Relaxed point defects in BaSn2P2 (P42mc)

Each is one defect in a periodic cell, named by the atoms that it adds and removes. Nearby atoms may have rearranged, and its site needn't be the most stable one. Unless it was free, the lattice is the bulk crystal's, which may come from another functional.

One interstitial Sn atom (Ba12P24Sn25, charge +2), loosely relaxed in r2SCAN+rVV10:
61
Lattice="-8.0888 8.0888 0 -8.0888 0 -9.0836 -8.0888 -8.0888 9.0836" pbc="T T T"
P -14.359 6.29 -6.803
P -9.96 -1.833 -6.715
P -10.077 1.838 -6.66
Sn -13.645 4.066 -5.901
Sn -10.835 4.066 -5.741
Ba -8.059 0.009 -4.534
Ba -12.1 0.133 -4.337
Ba -12.098 7.937 -4.257
Sn -17.457 4.028 -3.411
Sn -14.706 4.055 -3.38
Sn -9.527 4.068 -3.342
P -18.052 -1.845 -2.311
P -14.283 -1.865 -2.222
P -9.756 -1.866 -2.222
P -6.209 -1.852 -2.205
P -17.847 1.837 -2.221
P -14.302 1.858 -2.239
P -9.883 1.872 -2.188
P -6.328 1.868 -2.211
P -9.901 6.243 -2.15
Sn -12.001 -2.604 -1.522
Sn -20.095 2.574 -1.478
Sn -4.111 2.601 -1.395
Sn -12.109 2.611 -1.316
Sn -12.111 5.464 -1.262
Ba -16.165 -8.031 0.029
Ba -16.065 -0.046 0.002
Ba -8.044 0.009 0.031
Ba -17.337 -4.03 0.147
Ba -7.962 -4.05 0.188
Ba -8.231 4.064 0.295
Sn -14 -4.021 0.453
Sn -12.047 -1.399 1.047
Sn -20.266 -1.421 1.111
Sn -20.148 1.365 1.077
Sn -12.122 1.402 1.141
Sn -4.087 1.38 1.105
Sn -4.044 -1.416 1.195
P -9.892 -1.841 2.242
P -17.969 1.813 2.216
P -14.202 -6.134 2.316
P -14.195 -1.96 2.314
P -6.22 -1.868 2.35
P -14.279 1.793 2.347
P -6.247 1.842 2.297
P -18.158 -1.799 2.437
P -9.973 1.831 2.36
Sn -10.523 -4.061 3.148
Sn -5.474 -4.072 3.286
Sn -10.719 4.049 3.284
Sn -13.327 -4.055 3.512
Ba -16.152 0.026 4.537
Ba -8.028 -0.03 4.51
Ba -12.033 0.024 4.696
Sn -9.425 -4.046 5.643
Sn -6.671 -4.079 5.762
Sn -14.863 -4.02 5.773
P -9.981 -6.237 6.773
P -14.266 1.798 6.845
P -14.394 -1.812 6.861
Sn -12.186 -2.586 7.674

One interstitial Sn atom (Ba12P24Sn25, charge +4), relaxed in r2SCAN+rVV10:
61
Lattice="-8.0888 8.0888 0 -8.0888 0 -9.0836 -8.0888 -8.0888 9.0836" pbc="T T T"
P -14.266 6.406 -6.848
P -10.014 -1.899 -6.681
P -10.118 1.804 -6.615
Sn -13.633 4.115 -5.913
Sn -10.751 4.062 -5.846
Ba -16.158 0.08 -4.55
Ba -8.146 -0.02 -4.524
Ba -12.13 -0.025 -4.283
Ba -4.107 -0.006 -4.266
Sn -9.481 4.031 -3.389
Sn -17.561 4.051 -3.386
Sn -14.795 4.1 -3.411
P -14.326 1.881 -2.331
P -10 6.197 -2.289
P -17.956 -1.847 -2.221
P -14.369 -1.822 -2.155
P -9.901 -1.843 -2.236
P -6.279 -1.842 -2.184
P -17.963 1.882 -2.171
P -9.932 1.89 -2.213
P -6.305 1.808 -2.147
Sn -12.07 -5.372 -1.376
Sn -12.113 -2.525 -1.339
Sn -4.058 2.507 -1.299
Sn -12.16 2.606 -1.329
Sn -12.176 5.452 -1.277
Sn -21.957 -0.087 -0.347
Ba -8.144 0.003 0.025
Ba -16.099 0.06 0.001
Ba -0.966 0.082 0.04
Ba -8.028 -4.014 0.211
Ba -15.957 -4.003 0.317
Ba -8.276 4.018 0.295
Sn -12.188 1.371 1.129
Sn -12.048 -6.391 1.242
Sn -20.016 -1.676 1.247
Sn -4.121 -1.465 1.228
Sn -12.118 -1.428 1.172
Sn -4.163 1.362 1.213
P -17.834 -1.871 2.33
P -9.903 -1.843 2.271
P -10.019 1.791 2.324
P -6.336 1.938 2.271
P -14.298 -6.273 2.374
P -14.251 -1.854 2.419
P -6.273 -1.863 2.418
P -17.947 1.776 2.357
P -14.34 1.801 2.362
Sn -5.476 -4.098 3.245
Sn -10.589 -4.034 3.203
Sn -13.467 -4.039 3.314
Sn -10.749 3.976 3.281
Ba -16.137 -0.013 4.613
Ba -12.022 0.048 4.672
Sn -9.426 -4.014 5.706
Sn -6.666 -3.966 5.729
Sn -14.785 -4.147 5.753
P -10.008 -6.225 6.66
P -14.152 -1.833 6.755
P -14.337 1.86 6.927
Sn -12.005 -2.736 7.708

One interstitial Sn atom (Ba12P24Sn25, charge -2), loosely relaxed in r2SCAN+rVV10:
61
Lattice="-8.0888 8.0888 0 -8.0888 0 -9.0836 -8.0888 -8.0888 9.0836" pbc="T T T"
P -10.007 1.854 -7.044
P -10.276 -1.846 -6.629
P -14.119 1.862 -6.548
P -14.144 6.277 -6.515
Sn -10.59 4.09 -6.123
Sn -13.328 4.06 -5.532
Ba -8.165 -0.06 -4.737
Ba -12.131 -0.008 -4.481
Ba -16.097 0.147 -4.451
Sn -9.488 4.386 -3.655
Sn -17.319 4.09 -3.478
Sn -14.525 3.949 -2.97
P -9.907 1.991 -2.752
P -6.231 0.689 -2.424
P -10.113 6.404 -2.35
P -14.289 -1.861 -2.319
P -17.994 -1.811 -2.217
P -9.802 -1.843 -2.208
P -14.032 1.524 -2.246
P -17.85 1.967 -2.165
P -6.514 -1.447 -2.091
Sn -12.32 5.527 -1.47
Sn -12.064 -2.58 -1.42
Sn -7.679 2.53 -1.449
Sn -20.152 2.666 -1.433
Sn -11.924 2.597 -1.321
Ba -16.122 -0.027 -0.07
Ba -8.154 8.009 -0.075
Ba -16.13 -4.099 0.107
Ba -8.37 -4.058 0.275
Ba -8.342 -0.165 0.277
Sn -4.153 1.537 0.848
Sn -4.18 -1.312 1.011
Sn -12.164 -1.495 1.14
Sn -20.268 -1.339 1.059
Sn -12.108 1.317 1.136
Sn -20.29 1.475 1.057
Ba -8.152 4.076 1.502
P -18.011 -1.743 2.124
P -14.394 1.844 2.073
P -14.387 -6.226 2.245
P -14.362 -1.89 2.287
P -6.333 -1.754 2.259
P -18.135 1.84 2.33
P -10.05 -1.939 2.441
P -10.219 1.836 2.688
Sn -5.755 -4.033 3.08
Sn -13.675 -4.093 3.309
Sn -10.822 -4.125 3.385
Sn -11.088 4.078 3.528
Ba -20.123 -0.003 4.517
Ba -16.117 0.06 4.496
Ba -12.004 -0.079 4.808
Sn -6.703 -4.042 5.648
Sn -9.449 -4.03 5.764
Sn -14.821 -3.689 5.799
P -14.193 -1.501 6.78
P -14.291 1.882 6.786
P -9.735 -6.231 6.93
Sn -12.229 -5.614 7.208
Sn -12.132 -2.694 7.75

One interstitial Sn atom (Ba12P24Sn25, charge -4), loosely relaxed in r2SCAN+rVV10:
61
Lattice="-8.0888 8.0888 0 -8.0888 0 -9.0836 -8.0888 -8.0888 9.0836" pbc="T T T"
Ba -8.193 0.113 -9.057
P -9.965 -1.8 -6.777
P -14.43 6.722 -6.799
P -10.467 1.664 -6.448
Sn -13.997 3.97 -6.356
Sn -11.194 4.005 -5.685
Ba -8.179 -0.203 -4.278
Ba -12.222 -0.092 -4.275
Ba -4.09 -0.044 -4.219
Sn -14.706 4.036 -3.592
Sn -9.338 3.98 -3.573
Sn -17.487 4.033 -3.311
P -18.052 1.804 -2.306
P -6.306 1.968 -2.255
P -9.872 6.236 -2.284
P -6.208 -1.911 -2.235
P -18.085 -1.779 -2.183
P -14.352 1.887 -2.236
P -9.8 1.871 -2.214
P -14.26 -1.851 -2.11
P -9.914 -1.945 -2.045
Sn -12.077 2.594 -1.452
Sn -12.053 5.408 -1.423
Sn -4.106 2.701 -1.301
Sn -20.221 2.445 -1.175
Sn -12.11 -2.756 -1.143
Ba -16.268 -3.671 -0.092
Ba -8.258 4.205 -0.045
Ba -8.015 0.091 0.062
Ba -16.196 0.151 0.077
Ba -7.908 -3.899 0.256
Sn -4.052 -1.522 1.082
Sn -4.284 1.255 1.062
Sn -12.007 1.538 1.099
Sn -12.053 -1.237 1.158
Sn -20.13 -1.238 1.253
Sn -12.014 -6.542 1.464
P -9.808 1.971 2.234
P -17.684 2.078 2.227
P -9.836 -1.676 2.297
P -14.172 1.837 2.339
P -18.058 -2.032 2.421
P -6.175 -1.912 2.375
P -14.195 -1.532 2.441
P -14.401 -7.224 2.508
P -6.264 1.413 2.555
Sn -13.541 -3.992 2.728
Sn -16.161 -5.438 2.797
Sn -10.637 -3.886 3.2
Sn -5.371 -4.077 3.305
Sn -10.598 4.093 3.292
Ba -16.212 0.045 4.539
Ba -8.122 -0.099 4.615
Ba -12.187 -0.07 4.789
Sn -14.594 -3.965 5.47
Sn -9.445 -3.932 5.668
Sn -6.642 -4.024 5.759
P -9.953 -6.114 6.845
P -14.314 -1.774 6.828
P -6.292 -6.211 6.951
Sn -12.194 -2.517 7.903

One interstitial Sn atom (Ba12P24Sn25, charge +1, atomic moments summing to 0.5 μB), loosely relaxed in r2SCAN+rVV10:
61
Lattice="-8.0888 8.0888 0 -8.0888 0 -9.0836 -8.0888 -8.0888 9.0836" pbc="T T T"
P -14.346 6.29 -6.817
P -9.963 -1.823 -6.73
P -10.098 1.825 -6.646
Sn -13.658 4.061 -5.901
Sn -10.853 4.053 -5.716
Ba -8.056 -0.018 -4.548
Ba -12.069 0.056 -4.297
Ba -12.097 7.939 -4.293
Sn -17.486 4.037 -3.403
Sn -14.732 4.055 -3.386
Sn -9.528 4.065 -3.338
P -18.086 -1.838 -2.35
P -14.23 -1.825 -2.262
P -9.79 -1.833 -2.265
P -6.203 -1.85 -2.221
P -17.862 1.827 -2.249
P -14.303 1.866 -2.23
P -9.887 1.869 -2.186
P -6.373 1.857 -2.22
P -9.888 6.253 -2.16
Sn -12.004 -2.62 -1.416
Sn -20.095 2.597 -1.401
Sn -4.151 2.585 -1.429
Sn -12.108 2.622 -1.315
Sn -12.103 5.472 -1.285
Ba -16.134 -7.952 0.031
Ba -16.052 -0.101 -0.014
Ba -8.064 -0.002 0.003
Ba -17.558 -4.021 0.138
Ba -16.021 4.016 0.159
Ba -8.211 4.093 0.269
Sn -14.265 -4.059 0.575
Sn -20.249 -1.416 1.095
Sn -12.015 -1.402 1.08
Sn -20.101 1.37 1.088
Sn -12.1 1.393 1.132
Sn -4.1 1.379 1.101
Sn -4.047 -1.416 1.176
P -9.837 -1.834 2.238
P -17.903 1.797 2.206
P -6.22 -1.875 2.329
P -14.257 1.795 2.339
P -9.956 1.85 2.347
P -6.266 1.849 2.273
P -14.12 -6.188 2.403
P -14.13 -1.93 2.386
P -18.166 -1.813 2.461
Sn -10.448 -4.066 3.13
Sn -5.478 -4.069 3.293
Sn -10.717 4.058 3.273
Sn -13.25 -4.054 3.523
Ba -16.115 0.035 4.537
Ba -8.006 -0.023 4.508
Ba -12.015 0.111 4.695
Sn -9.395 -4.046 5.641
Sn -14.865 -4.03 5.735
Sn -6.64 -4.066 5.799
P -10.006 -6.245 6.739
P -14.226 1.786 6.824
P -14.462 -1.839 6.897
Sn -12.228 -2.579 7.637

One interstitial Sn atom (Ba12P24Sn25, charge +3, atomic moments summing to 0.6 μB), loosely relaxed in r2SCAN+rVV10:
61
Lattice="-8.0888 8.0888 0 -8.0888 0 -9.0836 -8.0888 -8.0888 9.0836" pbc="T T T"
P -14.299 6.35 -6.828
P -10.048 -1.883 -6.655
P -10.183 1.765 -6.514
Sn -13.618 4.107 -5.891
Sn -10.765 4.059 -5.804
Ba -8.115 -0.023 -4.537
Ba -16.144 0.07 -4.537
Ba -4.083 -0.013 -4.253
Ba -12.098 -0.061 -4.234
Sn -17.554 4.04 -3.383
Sn -9.457 4.027 -3.378
Sn -14.788 4.086 -3.403
P -14.315 1.873 -2.309
P -17.917 -1.859 -2.161
P -9.887 -1.865 -2.206
P -6.265 -1.847 -2.188
P -17.948 1.867 -2.178
P -9.897 1.885 -2.18
P -9.952 6.193 -2.229
P -14.335 -1.859 -2.137
P -6.27 1.824 -2.14
Sn -12.055 -5.433 -1.329
Sn -12.088 -2.586 -1.307
Sn -4.034 2.54 -1.272
Sn -12.139 2.61 -1.335
Sn -12.157 5.453 -1.279
Sn -22.098 -0.098 -0.478
Ba -8.13 0.028 0.028
Ba -16.1 0.067 0.012
Ba -1.036 0.149 0.097
Ba -8.055 -3.993 0.206
Ba -15.963 -3.95 0.268
Ba -8.251 4.074 0.294
Sn -12.174 1.382 1.121
Sn -4.143 -1.458 1.222
Sn -12.113 -1.413 1.165
Sn -4.192 1.364 1.235
Sn -20.147 1.5 1.23
Sn -20.064 -1.488 1.255
P -14.329 -6.264 2.313
P -17.884 -1.905 2.33
P -9.916 -1.814 2.302
P -17.949 1.839 2.329
P -14.332 1.798 2.346
P -10.014 1.813 2.325
P -6.367 1.944 2.272
P -14.263 -1.857 2.377
P -6.3 -1.87 2.384
Sn -5.497 -4.092 3.228
Sn -10.627 -4.012 3.206
Sn -13.488 -4.056 3.258
Sn -10.767 3.985 3.291
Ba -16.149 -0.033 4.58
Ba -11.996 0.05 4.661
Sn -14.763 -4.16 5.71
Sn -9.444 -3.995 5.69
Sn -6.686 -3.964 5.697
P -14.067 -1.867 6.642
P -9.998 -6.215 6.671
P -14.271 1.869 6.792
Sn -11.982 -2.707 7.791

One interstitial Sn atom (Ba12P24Sn25, charge -1, atomic moments summing to 0.5 μB), loosely relaxed in r2SCAN+rVV10:
61
Lattice="-8.0888 8.0888 0 -8.0888 0 -9.0836 -8.0888 -8.0888 9.0836" pbc="T T T"
P -9.993 1.815 -6.994
P -10.306 -1.866 -6.601
P -14.13 6.251 -6.513
P -14.152 1.849 -6.41
Sn -10.618 4.052 -6.119
Sn -13.339 4.058 -5.452
Ba -8.141 -0.084 -4.751
Ba -12.135 -0.087 -4.354
Ba -16.12 0.101 -4.447
Sn -9.498 4.313 -3.662
Sn -17.283 4.105 -3.454
Sn -14.475 4.073 -2.857
P -9.82 1.916 -2.704
P -6.012 1.136 -2.646
P -14.314 -1.899 -2.296
P -10.06 6.333 -2.343
P -18.041 -1.867 -2.23
P -9.841 -1.856 -2.188
P -6.262 -0.958 -2.174
P -14.039 1.624 -2.219
P -17.846 1.962 -2.177
Sn -4.129 2.538 -1.485
Sn -20.169 2.624 -1.468
Sn -12.315 5.574 -1.503
Sn -12.083 -2.635 -1.402
Sn -7.629 2.664 -1.43
Sn -11.869 2.61 -1.312
Ba -16.116 -0.032 -0.076
Ba -8.184 8.016 -0.094
Ba -16.118 -4.074 0.086
Ba -8.373 -0.142 0.212
Ba -8.388 -4.096 0.279
Sn -20.271 -1.421 1.047
Sn -4.222 -1.401 1.043
Sn -20.31 1.401 1.005
Sn -12.19 -1.494 1.124
Sn -12.085 1.312 1.128
Sn -4.184 1.416 1.075
Ba -8.157 4.076 1.549
P -18.01 -1.812 2.086
P -14.373 1.785 2.1
P -14.4 -6.262 2.183
P -6.412 -1.812 2.216
P -14.366 -1.921 2.293
P -18.152 1.787 2.277
P -10.063 -1.938 2.406
P -10.191 1.836 2.682
Sn -5.76 -4.067 3.07
Sn -13.653 -4.14 3.254
Sn -10.813 -4.143 3.298
Sn -11.095 4.05 3.578
Ba -20.047 -0.107 4.503
Ba -16.112 0.032 4.454
Ba -12.025 -0.023 4.727
Sn -6.75 -4.051 5.624
Sn -9.509 -4.053 5.711
Sn -14.84 -3.62 5.707
P -14.207 -1.452 6.713
P -14.331 1.877 6.76
P -9.905 -6.222 6.899
Sn -12.203 -2.637 7.664

One interstitial P atom (Ba12P25Sn24, charge +1), loosely relaxed in r2SCAN+rVV10:
61
Lattice="-8.0888 8.0888 0 -8.0888 0 -9.0836 -8.0888 -8.0888 9.0836" pbc="T T T"
Ba -8.198 0.017 -9.012
P -14.115 6.305 -7.303
P -9.922 -1.8 -6.661
P -9.946 1.829 -6.657
P -14.277 2.018 -6.688
P -6.348 0.003 -6.062
Sn -10.617 4.1 -5.885
Sn -13.457 4.24 -5.854
Ba -12.298 -0.001 -4.229
Ba -8.532 0.034 -4.06
Ba -4.042 -0.006 -3.818
Sn -17.525 4.094 -3.436
Sn -9.511 4.065 -3.366
Sn -14.756 4.231 -3.412
P -17.926 -1.866 -2.356
P -17.884 1.873 -2.338
P -14.359 1.986 -2.333
P -14.356 -1.92 -2.23
P -9.932 -1.944 -2.06
P -9.968 1.975 -2.063
P -9.928 6.181 -2.089
P -6.241 -1.827 -2.017
P -6.27 1.901 -2.034
Sn -20.159 2.542 -1.537
Sn -12.167 -2.727 -1.324
Sn -12.215 2.619 -1.246
Sn -4.027 2.715 -1.234
Sn -12.133 5.436 -1.127
Ba -16.032 0.031 -0.082
Ba -16.214 -4.021 0.092
Ba -8.075 0.018 0.139
Ba -8.089 -4.002 0.201
Ba -8.192 4.035 0.185
Sn -19.873 -1.379 0.904
Sn -19.868 1.374 0.902
Sn -12.153 -1.52 1.139
Sn -12.164 1.282 1.137
Sn -4.03 1.472 1.222
Sn -4.007 -1.319 1.254
P -14.111 -6.298 1.779
P -17.826 -1.88 2.209
P -17.846 1.867 2.229
P -14.302 -2.029 2.336
P -9.967 -1.874 2.322
P -14.302 1.795 2.337
P -9.993 1.828 2.278
P -6.188 -1.789 2.408
Sn -13.504 -4.231 3.232
Sn -10.654 -4.107 3.198
Sn -5.452 -4.061 3.202
Sn -10.707 4.048 3.208
Ba -16.183 -0.034 4.54
Ba -8.153 0.038 4.494
Ba -12.146 -0.064 4.68
Sn -9.425 -4.084 5.638
Sn -14.812 -4.14 5.682
Sn -6.66 -4.119 5.659
P -14.327 -1.898 6.719
P -14.321 1.77 6.795
P -9.904 -6.178 6.94
Sn -12.082 -2.575 7.564

One interstitial P atom (Ba12P25Sn24, charge +3), loosely relaxed in r2SCAN+rVV10:
61
Lattice="-8.0888 8.0888 0 -8.0888 0 -9.0836 -8.0888 -8.0888 9.0836" pbc="T T T"
P -10.081 1.729 -6.833
P -14.316 6.217 -6.773
P -10.023 -1.878 -6.683
Sn -10.794 3.934 -5.891
Sn -13.646 3.975 -5.853
Ba -8.113 -0.227 -4.523
Ba -16.093 -0.073 -4.507
Ba -12.09 -0.149 -4.285
Ba -11.941 7.513 -4.327
Sn -9.476 3.979 -3.462
Sn -14.793 4.024 -3.328
Sn -17.579 4.072 -3.191
P -6.207 2.026 -2.758
P -9.715 1.807 -2.265
P -14.391 -1.893 -2.194
P -6.186 -1.847 -2.207
P -14.273 1.808 -2.249
P -9.796 6.13 -2.178
P -18.014 -1.948 -2.149
P -9.994 -1.837 -2.052
P -14.415 -6.201 -1.955
P -18.042 1.928 -1.992
Sn -12.012 2.613 -1.569
Sn -4.147 2.559 -1.324
Sn -12.069 5.413 -1.341
Sn -12.232 -2.575 -1.153
Sn -12.2 -5.406 -1.106
Ba -16.21 -0.045 -0.001
Ba -8.151 7.994 0.026
Ba -16.628 -4.147 0.067
Ba -8.031 -0.117 0.081
Ba -8.174 -4.094 0.288
Ba -8.311 4.036 0.384
Sn -11.798 1.626 0.956
Sn -4.186 1.226 1.107
Sn -4.104 -1.58 1.176
Sn -20.212 -1.459 1.159
Sn -11.985 -1.124 1.189
Sn -20.138 1.329 1.273
P -14.138 1.78 1.952
P -9.868 -1.783 2.333
P -6.314 1.785 2.288
P -6.237 -2.08 2.388
P -18.032 -1.948 2.355
P -17.993 1.875 2.392
P -9.863 1.901 2.464
Sn -13.723 -3.607 2.628
P -14.063 -0.411 2.575
P -14.157 -6.219 2.677
Sn -10.829 -3.972 3.148
Sn -5.441 -4.234 3.407
Sn -10.698 4.038 3.434
P -13.069 -5.685 4.493
Ba -16.241 0.228 4.747
Ba -11.947 0.085 5.075
Sn -14.818 -3.654 5.37
Sn -9.573 -4.067 5.615
Sn -6.78 -4.112 5.815
P -14.242 -1.724 6.81
P -10.023 -6.211 6.88
Sn -12.159 -2.678 7.784

One interstitial P atom (Ba12P25Sn24, charge -1), relaxed in r2SCAN+rVV10:
61
Lattice="-8.0888 8.0888 0 -8.0888 0 -9.0836 -8.0888 -8.0888 9.0836" pbc="T T T"
P -9.956 -1.918 -6.711
P -9.94 1.814 -6.672
P -14.264 7.025 -6.564
Sn -13.795 4.001 -6.429
P -6.293 1.024 -5.918
Sn -10.932 4.015 -5.87
Ba -12.21 0.063 -4.271
Ba -8.38 -0.277 -4.214
Ba -4.059 -0.05 -3.956
Sn -14.576 4.087 -3.691
Sn -9.496 4.002 -3.496
Sn -17.359 4.02 -3.428
P -17.817 1.777 -2.413
P -14.328 1.923 -2.345
P -6.191 -1.958 -2.191
P -18.077 -1.858 -2.165
P -14.311 -1.95 -2.197
P -9.892 1.849 -2.21
P -9.839 6.14 -2.157
P -9.852 -2.054 -2.003
P -6.288 1.924 -2.012
Sn -20.093 2.472 -1.645
Sn -12.131 2.561 -1.367
Sn -12.12 -2.813 -1.315
Sn -12.07 5.373 -1.311
Sn -4.102 2.7 -1.095
Ba -16.078 0.02 -0.038
Ba -16.162 -8.001 0.111
Ba -7.988 0.001 0.12
Ba -8.383 4.039 0.115
Ba -15.985 4.053 0.134
Ba -16.513 -3.92 0.236
Sn -19.856 1.462 0.862
Sn -12.108 -1.455 1.095
Sn -12.092 1.349 1.092
Sn -4.008 -1.526 1.152
Sn -4.004 1.249 1.238
Sn -20.168 -1.263 1.281
P -14.051 -5.733 1.513
P -17.839 1.953 2.223
P -6.194 -1.964 2.298
P -9.928 -1.806 2.309
P -14.255 1.749 2.292
P -9.94 1.812 2.295
P -17.999 -1.878 2.38
P -14.243 -1.736 2.401
P -6.107 1.464 2.572
Sn -13.457 -3.952 3.2
Sn -10.611 -4.019 3.209
Sn -5.473 -4.147 3.256
Sn -10.711 3.974 3.316
Ba -8.061 -0.188 4.539
Ba -16.172 -0.011 4.55
Ba -12.107 -0.124 4.652
Sn -14.797 -4.159 5.648
Sn -6.731 -4.133 5.718
Sn -9.519 -4.04 5.74
P -14.282 1.705 6.722
P -14.365 -1.939 6.802
P -9.987 -6.159 6.986
Sn -12.211 -2.542 7.904

One interstitial P atom (Ba12P25Sn24, charge -3), relaxed in r2SCAN+rVV10:
61
Lattice="-8.0888 8.0888 0 -8.0888 0 -9.0836 -8.0888 -8.0888 9.0836" pbc="T T T"
P -9.177 1.836 -7.325
P -14.455 6.454 -6.813
P -9.976 -1.868 -6.742
Sn -13.783 4.056 -6.339
P -10.744 1.85 -5.814
Sn -11.197 4.347 -5.181
Ba -8.219 0.022 -4.584
Ba -12.173 -0.62 -4.21
Ba -12.115 7.882 -4.167
Sn -14.689 3.961 -3.668
Sn -9.051 4.037 -3.49
Sn -17.482 3.958 -3.411
P -14.175 1.775 -2.459
P -6.187 -2.031 -2.278
P -17.903 -1.88 -2.159
P -17.955 1.79 -2.239
P -6.016 1.787 -2.151
P -9.721 6.162 -2.185
P -14.29 -2.047 -2.061
P -9.924 -2.02 -2.145
P -9.596 1.957 -2.121
Sn -11.959 2.544 -1.548
Sn -11.997 5.388 -1.388
Sn -12.081 -2.891 -1.163
Sn -20.171 2.34 -1.175
Sn -3.858 2.569 -1.106
Ba -8.029 -0.047 -0.13
Ba -16.08 0.149 -0.074
Ba -7.956 -3.954 0.159
Ba -8.291 4.075 0.15
Ba -16.261 -3.636 0.379
Sn -12.1 1.422 0.99
Sn -12.06 -1.377 1.134
Sn -4.008 -1.357 1.082
Sn -20.243 -1.253 1.268
Sn -4.359 1.442 1.406
Sn -12.162 -6.539 1.513
P -6.754 1.743 2.114
P -17.799 1.996 2.136
P -14.263 1.842 2.183
P -15.158 -6.139 2.264
P -6.186 -1.856 2.291
P -9.824 -1.744 2.255
P -10.006 1.836 2.288
P -14.198 -1.77 2.408
P -18.155 -1.882 2.539
Sn -13.5 -4.171 2.978
Sn -5.482 -4.073 3.208
Sn -10.558 -3.956 3.168
Sn -10.734 4.017 3.252
Ba -16.167 0.032 4.411
Ba -8.083 -0.025 4.482
Ba -12.058 -0.146 4.743
Sn -14.369 -4.172 5.645
Sn -9.425 -4.054 5.693
Sn -6.647 -4.149 5.717
P -14.148 1.694 6.651
P -9.895 -6.282 6.757
P -14.079 -1.961 6.79
Sn -11.988 -2.634 7.957
Ba -15.917 -0.033 8.805

One interstitial P atom (Ba12P25Sn24, charge +2, atomic moments summing to 0.6 μB), loosely relaxed in r2SCAN+rVV10:
61
Lattice="-8.0888 8.0888 0 -8.0888 0 -9.0836 -8.0888 -8.0888 9.0836" pbc="T T T"
P -14.163 6.295 -7.313
P -9.917 -1.806 -6.67
P -9.943 1.839 -6.673
P -14.293 2.009 -6.713
P -5.984 -0.006 -6.036
Sn -10.651 4.101 -5.888
Sn -13.49 4.222 -5.862
Ba -12.252 -0.001 -4.236
Ba -8.429 0.002 -4.164
Ba -3.911 -0.043 -3.67
Sn -9.527 4.024 -3.38
Sn -17.531 4.087 -3.42
Sn -14.759 4.206 -3.401
P -17.939 -1.844 -2.314
P -17.936 1.869 -2.314
P -14.36 1.96 -2.342
P -14.361 -1.878 -2.233
P -9.917 -1.913 -2.097
P -9.966 1.904 -2.123
P -6.259 1.88 -2.058
P -6.221 -1.854 -2.017
P -9.902 6.109 -2.048
Sn -20.198 2.612 -1.554
Sn -12.161 -2.656 -1.332
Sn -12.204 2.562 -1.269
Sn -4.036 2.71 -1.227
Sn -12.128 5.376 -1.11
Ba -16.009 0.036 -0.054
Ba -0.137 0.004 -0.023
Ba -16.263 -3.997 0.101
Ba -8.064 0.01 0.126
Ba -8.114 -3.98 0.226
Ba -8.254 3.99 0.181
Sn -19.892 -1.379 0.886
Sn -19.878 1.41 0.89
Sn -12.17 1.286 1.145
Sn -12.161 -1.511 1.158
Sn -4.009 -1.333 1.25
Sn -4.034 1.462 1.222
P -14.153 -6.306 1.777
P -17.879 -1.86 2.23
P -14.332 -2.029 2.313
P -9.982 -1.872 2.346
P -14.302 1.809 2.348
P -10.002 1.827 2.292
P -17.884 1.879 2.254
P -6.195 -1.789 2.399
Sn -13.543 -4.219 3.231
Sn -10.699 -4.095 3.219
Sn -5.458 -4.049 3.21
Sn -10.71 4.049 3.223
Ba -16.146 -0.03 4.512
Ba -8.118 0.046 4.51
Ba -12.106 0.011 4.68
Sn -14.832 -4.158 5.682
Sn -9.446 -4.06 5.651
Sn -6.671 -4.075 5.67
P -14.346 -1.898 6.692
P -14.355 1.809 6.816
P -9.884 -6.145 6.973
Sn -12.115 -2.582 7.517

One interstitial P atom (Ba12P25Sn24, charge -2, atomic moments summing to 0.5 μB), relaxed in r2SCAN+rVV10:
61
Lattice="-8.0888 8.0888 0 -8.0888 0 -9.0836 -8.0888 -8.0888 9.0836" pbc="T T T"
P -9.102 1.765 -7.385
P -14.411 6.391 -6.845
P -9.96 -1.856 -6.742
Sn -13.834 4.08 -6.093
P -10.705 1.792 -5.923
Sn -11.122 4.253 -5.359
Ba -8.174 -0.005 -4.575
Ba -12.159 -0.567 -4.158
Ba -12.083 7.905 -4.197
Sn -14.776 3.978 -3.495
Sn -17.553 3.965 -3.362
Sn -9.151 4.051 -3.441
P -14.191 1.778 -2.394
P -6.197 -1.975 -2.24
P -17.9 -1.883 -2.177
P -17.982 1.782 -2.218
P -6.049 1.778 -2.205
P -9.771 6.185 -2.188
P -14.288 -2.03 -2.063
P -9.934 -2 -2.106
P -9.653 1.941 -2.134
Sn -11.982 2.559 -1.485
Sn -12.025 5.4 -1.358
Sn -20.193 2.338 -1.152
Sn -3.875 2.577 -1.207
Sn -12.096 -2.885 -1.144
Ba -8.052 0.007 -0.076
Ba -16.096 0.138 -0.052
Ba -8.011 -3.938 0.222
Ba -8.24 4.095 0.172
Ba -16.226 -3.693 0.3
Sn -12.095 1.42 1.032
Sn -12.065 -1.374 1.148
Sn -4.014 -1.392 1.111
Sn -20.226 -1.27 1.204
Sn -4.28 1.397 1.284
Sn -12.176 -6.565 1.525
P -6.591 1.836 2.126
P -15.108 -6.183 2.25
P -14.264 1.856 2.198
P -17.813 1.98 2.157
P -6.185 -1.831 2.326
P -9.838 -1.742 2.288
P -9.986 1.844 2.305
P -14.217 -1.773 2.391
P -18.146 -1.913 2.472
Sn -13.518 -4.168 2.955
Sn -5.468 -4.062 3.21
Sn -10.58 -3.966 3.173
Sn -10.718 4.031 3.254
Ba -16.144 0.047 4.405
Ba -8.072 0.04 4.491
Ba -12.052 -0.151 4.746
Sn -14.446 -4.178 5.589
Sn -9.409 -4.052 5.669
Sn -6.633 -4.125 5.707
P -14.152 1.717 6.64
P -9.878 -6.279 6.737
P -14.109 -1.978 6.742
Sn -12.001 -2.637 7.889
Ba -15.866 -0.055 8.75
